Relaxed point defects in CuZnS2 (I-42d)

Each is one defect in a periodic cell, named by the atoms that it adds and removes. Nearby atoms may have rearranged, and its site needn't be the most stable one. Unless it was free, the lattice is the bulk crystal's, which may come from another functional.

One Cu vacancy (Cu11S24Zn12), relaxed in r2SCAN:
47
Lattice="2.6344 -7.9033 -5.3002 2.6344 7.9033 -5.3002 7.9033 -2.6344 5.3002" pbc="T T T"
Cu 5.252 -2.617 -7.966
S 3.955 -3.893 -6.631
S 6.591 -1.376 -6.624
S 3.946 1.38 -6.628
Zn 5.234 -5.302 -5.273
Cu 7.908 -2.636 -5.299
Zn 5.265 0 -5.308
Cu 2.636 2.646 -5.303
S 3.866 -6.597 -3.987
S 6.64 -3.956 -3.98
S 11.943 -3.941 -3.984
S 3.887 -1.315 -3.977
S 9.166 -1.316 -3.973
S 6.645 1.315 -3.979
S 3.903 3.951 -3.971
Zn 5.238 -7.872 -2.684
Cu 2.652 -5.283 -2.674
Zn 10.572 -2.663 -2.685
Zn 5.264 -2.639 -2.652
Cu 7.901 -5.272 -2.647
Cu 2.611 -0.016 -2.634
Cu 7.908 0 -2.649
Zn 5.274 2.633 -2.649
S 9.233 -9.301 -1.315
S 6.585 -6.528 -1.324
S 3.942 -4.011 -1.323
S 9.225 -4.009 -1.329
S 6.584 -1.262 -1.325
S 1.306 -1.228 -1.31
S 3.952 1.263 -1.327
S 9.218 1.266 -1.328
S 6.591 4.003 -1.323
Zn 7.932 -7.936 -0.03
Cu 5.273 -5.26 -0.003
Cu 10.535 -5.286 -0.001
Zn 2.6 -2.599 -0.029
Zn 7.91 -2.632 0.001
Cu 5.258 0.004 0.006
Zn 7.939 2.664 0.039
S 9.268 -6.581 1.328
S 6.529 -3.951 1.325
S 4.01 -1.321 1.331
S 9.282 -1.307 1.323
S 6.529 1.318 1.322
Zn 7.932 -5.232 2.688
Cu 5.285 -2.612 2.669
Zn 7.871 -0.026 2.682
